Relaxed structures from a DFT study of SiI adsorbed on Si-terminated tetragonal MoSi2(112) precovered with 7.3 Si per nm²

They can include metastable forms and reference structures, such as a clean host or a free molecule. Learned potentials proposed many of the starting structures, and made any amorphous part.

A slab (IMo24Si70), relaxed in rev-vdW-DF2 with the first 48 atoms held:
95
Lattice="12.8556 0 0 -3.222 9.6417 0 0 0 25" pbc="T T F"
Si 3.178 3.18 6
Si 9.606 3.18 6
Si -0.039 6.394 6
Si 6.389 6.394 6
Si 3.172 9.608 6
Si 9.6 9.608 6
Si 5.609 2.397 6.673
Si 12.036 2.397 6.673
Si 2.392 5.611 6.673
Si 8.82 5.611 6.673
Si -0.825 8.825 6.673
Si 5.603 8.825 6.673
Mo 1.581 1.583 7.321
Mo 8.009 1.583 7.321
Mo 4.793 4.797 7.321
Mo 11.22 4.797 7.321
Mo 1.576 8.011 7.321
Mo 8.004 8.011 7.321
Si 3.982 0.769 7.968
Si 10.41 0.769 7.968
Si 0.765 3.983 7.968
Si 7.193 3.983 7.968
Si 3.977 7.197 7.968
Si 10.404 7.197 7.968
Si 3.196 3.199 8.641
Si 9.624 3.199 8.641
Si -0.02 6.413 8.641
Si 6.407 6.413 8.641
Si 3.191 9.627 8.641
Si 9.619 9.627 8.641
Mo 5.597 2.385 9.289
Mo 12.024 2.385 9.289
Mo 2.38 5.599 9.289
Mo 8.808 5.599 9.289
Mo -0.836 8.813 9.289
Mo 5.591 8.813 9.289
Si 1.57 1.571 9.937
Si 7.997 1.571 9.937
Si 4.781 4.785 9.937
Si 11.209 4.785 9.937
Si 1.564 7.999 9.937
Si 7.992 7.999 9.937
Si 4 0.787 10.609
Si 10.428 0.787 10.609
Si 0.784 4.001 10.609
Si 7.212 4.001 10.609
Si 3.995 7.215 10.609
Si 10.423 7.215 10.609
Mo 3.173 3.191 11.277
Mo 9.611 3.186 11.266
Mo -0.037 6.384 11.274
Mo 6.395 6.408 11.304
Mo 3.186 9.61 11.292
Mo 9.605 9.622 11.289
Si 8.819 5.605 11.927
Si 5.59 8.827 11.944
Si 5.576 2.373 11.985
Si 12.024 2.379 11.97
Si 2.381 5.596 11.964
Si -0.837 8.824 11.979
Si 8.016 1.584 12.523
Si 4.775 4.81 12.51
Si 11.193 4.801 12.536
Si 1.584 8.009 12.507
Si 8.012 8.033 12.501
Si 1.603 1.56 12.571
Mo 4.03 0.768 13.204
Mo 10.413 0.776 13.222
Mo 7.23 4.052 13.231
Mo 4.014 7.246 13.222
Mo 10.408 7.232 13.194
Mo 0.831 4.033 13.303
Si 3.246 3.168 13.812
Si 9.623 3.198 13.811
Si -0.01 6.435 13.772
Si 6.413 0.032 13.867
Si 6.312 6.37 13.886
Si 9.611 9.633 13.864
Si 8.678 5.794 14.585
Si 2.433 5.727 14.716
Si 5.616 8.743 14.677
Si 7.255 2.14 14.873
Si -1.261 4.27 14.924
Si 0.871 2.031 14.974
Si 5.222 4.101 14.985
Si 1.498 7.993 14.992
Si 7.907 8.116 15.097
Si -1.097 8.183 15.17
Si 11.365 1.93 15.416
Si 2.798 0.824 15.497
Si 9.182 1.078 15.844
Si 4.969 1.715 15.767
Si 10.562 6.204 15.891
Si 4.43 6.259 15.888
I 5.971 0.285 17.708

A slab (IMo24Si70), relaxed in rev-vdW-DF2 with the first 48 atoms held:
95
Lattice="12.8556 0 0 -3.222 9.6417 0 0 0 25" pbc="T T F"
Si 3.178 3.18 6
Si 9.606 3.18 6
Si -0.039 6.394 6
Si 6.389 6.394 6
Si 3.172 9.608 6
Si 9.6 9.608 6
Si 5.609 2.397 6.673
Si 12.036 2.397 6.673
Si 2.392 5.611 6.673
Si 8.82 5.611 6.673
Si -0.825 8.825 6.673
Si 5.603 8.825 6.673
Mo 1.581 1.583 7.321
Mo 8.009 1.583 7.321
Mo 4.793 4.797 7.321
Mo 11.22 4.797 7.321
Mo 1.576 8.011 7.321
Mo 8.004 8.011 7.321
Si 3.982 0.769 7.968
Si 10.41 0.769 7.968
Si 0.765 3.983 7.968
Si 7.193 3.983 7.968
Si 3.977 7.197 7.968
Si 10.404 7.197 7.968
Si 3.196 3.199 8.641
Si 9.624 3.199 8.641
Si -0.02 6.413 8.641
Si 6.407 6.413 8.641
Si 3.191 9.627 8.641
Si 9.619 9.627 8.641
Mo 5.597 2.385 9.289
Mo 12.024 2.385 9.289
Mo 2.38 5.599 9.289
Mo 8.808 5.599 9.289
Mo -0.836 8.813 9.289
Mo 5.591 8.813 9.289
Si 1.57 1.571 9.937
Si 7.997 1.571 9.937
Si 4.781 4.785 9.937
Si 11.209 4.785 9.937
Si 1.564 7.999 9.937
Si 7.992 7.999 9.937
Si 4 0.787 10.609
Si 10.428 0.787 10.609
Si 0.784 4.001 10.609
Si 7.212 4.001 10.609
Si 3.995 7.215 10.609
Si 10.423 7.215 10.609
Mo 3.201 3.177 11.256
Mo 9.599 3.187 11.284
Mo -0.046 6.409 11.316
Mo 6.395 6.399 11.298
Mo 3.177 9.61 11.275
Mo 9.609 9.618 11.277
Si 2.371 5.562 11.895
Si 8.811 5.593 11.949
Si -0.839 8.827 11.889
Si 5.617 2.375 11.956
Si 12.017 2.373 11.98
Si 5.576 8.825 11.981
Si 1.601 1.579 12.531
Si 4.792 4.801 12.544
Si 11.22 4.795 12.536
Si 8.003 8.045 12.492
Si 8.019 1.534 12.602
Si 1.568 8.013 12.627
Mo 4.015 0.783 13.177
Mo 10.479 0.788 13.235
Mo 0.841 4.019 13.223
Mo 3.967 7.193 13.166
Mo 10.398 7.286 13.226
Mo 7.268 4.046 13.32
Si 0.046 0.044 13.832
Si 9.654 3.138 13.816
Si 3.228 3.203 13.78
Si 6.466 6.487 13.816
Si 3.155 9.61 13.821
Si -0.124 6.356 13.935
Si 2.2 5.843 14.432
Si -0.594 8.671 14.454
Si 8.977 5.548 14.622
Si 7.444 1.911 15.039
Si 1.155 1.951 14.955
Si -1.315 4.267 15.013
Si 5.128 4.296 14.973
Si 8.007 8.157 14.953
Si 5.008 8.138 15.149
Si 5.046 1.906 15.281
Si 11.682 1.936 15.484
Si 9.324 0.523 15.624
Si 3.025 0.767 15.969
Si 3.922 6.155 15.97
Si 10.699 6.358 15.994
Si 10.724 0.977 17.49
I 9.44 3.242 17.924

A slab (IMo24Si70), relaxed in rev-vdW-DF2 with the first 48 atoms held:
95
Lattice="12.8556 0 0 -3.222 9.6417 0 0 0 25" pbc="T T F"
Si 3.178 3.18 6
Si 9.606 3.18 6
Si -0.039 6.394 6
Si 6.389 6.394 6
Si 3.172 9.608 6
Si 9.6 9.608 6
Si 5.609 2.397 6.673
Si 12.036 2.397 6.673
Si 2.392 5.611 6.673
Si 8.82 5.611 6.673
Si -0.825 8.825 6.673
Si 5.603 8.825 6.673
Mo 1.581 1.583 7.321
Mo 8.009 1.583 7.321
Mo 4.793 4.797 7.321
Mo 11.22 4.797 7.321
Mo 1.576 8.011 7.321
Mo 8.004 8.011 7.321
Si 3.982 0.769 7.968
Si 10.41 0.769 7.968
Si 0.765 3.983 7.968
Si 7.193 3.983 7.968
Si 3.977 7.197 7.968
Si 10.404 7.197 7.968
Si 3.196 3.199 8.641
Si 9.624 3.199 8.641
Si -0.02 6.413 8.641
Si 6.407 6.413 8.641
Si 3.191 9.627 8.641
Si 9.619 9.627 8.641
Mo 5.597 2.385 9.289
Mo 12.024 2.385 9.289
Mo 2.38 5.599 9.289
Mo 8.808 5.599 9.289
Mo -0.836 8.813 9.289
Mo 5.591 8.813 9.289
Si 1.57 1.571 9.937
Si 7.997 1.571 9.937
Si 4.781 4.785 9.937
Si 11.209 4.785 9.937
Si 1.564 7.999 9.937
Si 7.992 7.999 9.937
Si 4 0.787 10.609
Si 10.428 0.787 10.609
Si 0.784 4.001 10.609
Si 7.212 4.001 10.609
Si 3.995 7.215 10.609
Si 10.423 7.215 10.609
Mo 3.205 3.176 11.255
Mo 9.599 3.186 11.281
Mo -0.047 6.411 11.318
Mo 6.389 6.392 11.28
Mo 3.18 9.611 11.28
Mo 9.608 9.618 11.287
Si 2.377 5.558 11.894
Si -0.838 8.829 11.896
Si 5.616 2.376 11.965
Si 12.019 2.372 11.983
Si 8.807 5.593 11.955
Si 5.576 8.826 11.98
Si 1.597 1.586 12.543
Si 4.794 4.794 12.545
Si 11.214 4.805 12.523
Si 7.992 8.036 12.479
Si 8.026 1.539 12.602
Si 1.57 8.016 12.621
Mo 4.013 0.781 13.182
Mo 10.479 0.787 13.246
Mo 0.84 4.021 13.217
Mo 3.97 7.188 13.166
Mo 10.392 7.29 13.23
Mo 7.277 4.05 13.334
Si 3.218 3.19 13.792
Si 9.665 3.154 13.805
Si 6.459 6.492 13.79
Si 3.149 9.593 13.827
Si 0.041 0.042 13.851
Si -0.094 6.393 13.921
Si 2.203 5.833 14.432
Si -0.639 8.703 14.478
Si 8.975 5.589 14.664
Si 7.991 8.126 14.918
Si 7.503 1.835 15.04
Si 1.057 1.983 14.986
Si -1.298 4.347 14.957
Si 5.136 4.285 14.967
Si 4.979 8.107 15.172
Si 5.065 1.903 15.288
Si 11.578 2.051 15.507
Si 9.414 0.409 15.67
Si 2.987 0.83 15.946
Si 3.915 6.122 15.98
Si -2.106 6.414 15.976
Si 10.505 1.362 17.568
I 9.319 9.365 17.827

A slab (IMo24Si70), relaxed in rev-vdW-DF2 with the first 48 atoms held:
95
Lattice="12.8556 0 0 -3.222 9.6417 0 0 0 25" pbc="T T F"
Si 3.178 3.18 6
Si 9.606 3.18 6
Si -0.039 6.394 6
Si 6.389 6.394 6
Si 3.172 9.608 6
Si 9.6 9.608 6
Si 5.609 2.397 6.673
Si 12.036 2.397 6.673
Si 2.392 5.611 6.673
Si 8.82 5.611 6.673
Si -0.825 8.825 6.673
Si 5.603 8.825 6.673
Mo 1.581 1.583 7.321
Mo 8.009 1.583 7.321
Mo 4.793 4.797 7.321
Mo 11.22 4.797 7.321
Mo 1.576 8.011 7.321
Mo 8.004 8.011 7.321
Si 3.982 0.769 7.968
Si 10.41 0.769 7.968
Si 0.765 3.983 7.968
Si 7.193 3.983 7.968
Si 3.977 7.197 7.968
Si 10.404 7.197 7.968
Si 3.196 3.199 8.641
Si 9.624 3.199 8.641
Si -0.02 6.413 8.641
Si 6.407 6.413 8.641
Si 3.191 9.627 8.641
Si 9.619 9.627 8.641
Mo 5.597 2.385 9.289
Mo 12.024 2.385 9.289
Mo 2.38 5.599 9.289
Mo 8.808 5.599 9.289
Mo -0.836 8.813 9.289
Mo 5.591 8.813 9.289
Si 1.57 1.571 9.937
Si 7.997 1.571 9.937
Si 4.781 4.785 9.937
Si 11.209 4.785 9.937
Si 1.564 7.999 9.937
Si 7.992 7.999 9.937
Si 4 0.787 10.609
Si 10.428 0.787 10.609
Si 0.784 4.001 10.609
Si 7.212 4.001 10.609
Si 3.995 7.215 10.609
Si 10.423 7.215 10.609
Mo 3.176 3.191 11.27
Mo 9.601 3.185 11.3
Mo -0.032 6.401 11.288
Mo 6.396 6.397 11.26
Mo 3.177 9.62 11.284
Mo 9.619 9.606 11.292
Si 2.381 5.589 11.899
Si 8.808 5.602 11.913
Si -0.821 8.838 11.915
Si 5.593 2.381 11.962
Si 12.014 2.36 11.99
Si 5.588 8.828 11.971
Si 1.59 1.579 12.55
Si 4.764 4.82 12.536
Si 11.225 4.805 12.519
Si 8.045 7.987 12.506
Si 7.997 1.537 12.587
Si 1.585 8.045 12.638
Mo 3.988 0.808 13.215
Mo 10.466 0.767 13.238
Mo -2.378 7.244 13.214
Mo 3.985 7.246 13.194
Mo 0.802 4.015 13.27
Mo 7.222 4.058 13.26
Si 3.197 3.235 13.802
Si 9.594 3.153 13.826
Si 0.015 6.411 13.797
Si 6.388 6.437 13.766
Si -3.194 9.625 13.847
Si 3.143 9.626 13.858
Si 8.992 5.551 14.531
Si 2.279 5.818 14.474
Si -0.58 8.626 14.575
Si 7.611 8.247 14.886
Si 0.93 1.965 14.981
Si 7.27 2.07 14.959
Si -1.403 4.396 15.013
Si 5.1 4.366 14.973
Si 5.187 8.244 15.227
Si 4.912 1.99 15.367
Si 11.37 2.003 15.516
Si 9.211 0.853 15.592
Si -1.657 6.738 15.859
Si 2.878 0.883 15.973
Si 3.995 6.268 16.004
Si 8.879 6.923 16.393
I 7.553 6.241 18.405

A slab (IMo24Si70), relaxed in rev-vdW-DF2 with the first 48 atoms held:
95
Lattice="12.8556 0 0 -3.222 9.6417 0 0 0 25" pbc="T T F"
Si 3.178 3.18 6
Si 9.606 3.18 6
Si -0.039 6.394 6
Si 6.389 6.394 6
Si 3.172 9.608 6
Si 9.6 9.608 6
Si 5.609 2.397 6.673
Si 12.036 2.397 6.673
Si 2.392 5.611 6.673
Si 8.82 5.611 6.673
Si -0.825 8.825 6.673
Si 5.603 8.825 6.673
Mo 1.581 1.583 7.321
Mo 8.009 1.583 7.321
Mo 4.793 4.797 7.321
Mo 11.22 4.797 7.321
Mo 1.576 8.011 7.321
Mo 8.004 8.011 7.321
Si 3.982 0.769 7.968
Si 10.41 0.769 7.968
Si 0.765 3.983 7.968
Si 7.193 3.983 7.968
Si 3.977 7.197 7.968
Si 10.404 7.197 7.968
Si 3.196 3.199 8.641
Si 9.624 3.199 8.641
Si -0.02 6.413 8.641
Si 6.407 6.413 8.641
Si 3.191 9.627 8.641
Si 9.619 9.627 8.641
Mo 5.597 2.385 9.289
Mo 12.024 2.385 9.289
Mo 2.38 5.599 9.289
Mo 8.808 5.599 9.289
Mo -0.836 8.813 9.289
Mo 5.591 8.813 9.289
Si 1.57 1.571 9.937
Si 7.997 1.571 9.937
Si 4.781 4.785 9.937
Si 11.209 4.785 9.937
Si 1.564 7.999 9.937
Si 7.992 7.999 9.937
Si 4 0.787 10.609
Si 10.428 0.787 10.609
Si 0.784 4.001 10.609
Si 7.212 4.001 10.609
Si 3.995 7.215 10.609
Si 10.423 7.215 10.609
Mo 3.178 3.187 11.265
Mo 9.619 3.19 11.293
Mo -0.023 6.391 11.327
Mo 6.398 6.399 11.3
Mo 3.17 9.618 11.264
Mo 9.605 9.63 11.312
Si 2.385 5.59 11.939
Si -0.844 8.811 11.905
Si 5.572 8.829 11.912
Si 5.601 2.377 11.952
Si 12.027 2.385 11.957
Si 8.804 5.585 11.96
Si 1.598 1.576 12.515
Si 4.783 4.8 12.545
Si 11.229 4.819 12.526
Si 8.009 8.036 12.501
Si 7.989 1.555 12.557
Si 1.604 8.008 12.647
Mo 3.993 0.788 13.179
Mo 10.402 0.782 13.174
Mo 4.031 7.254 13.216
Mo 10.393 7.262 13.203
Mo 0.84 3.983 13.273
Mo 7.254 4.015 13.286
Si 3.228 3.174 13.78
Si 9.674 3.216 13.834
Si 6.419 6.362 13.836
Si 3.13 9.601 13.837
Si 12.838 0.003 13.915
Si -0.03 6.36 13.927
Si -0.574 8.611 14.464
Si 2.391 5.697 14.56
Si 5.713 8.658 14.558
Si 8.825 5.651 14.675
Si 1.253 1.92 15.041
Si 7.402 1.955 14.951
Si -1.203 4.377 15.048
Si 5.03 4.353 15.014
Si 8.074 7.906 15.109
Si 11.308 1.773 15.216
Si 5.04 1.94 15.291
Si -2.148 6.439 15.884
Si 3.097 0.697 15.963
Si 9.255 0.815 15.974
Si 4.08 6.392 15.99
Si -0.109 3.027 16.673
I 11.915 2.264 18.937
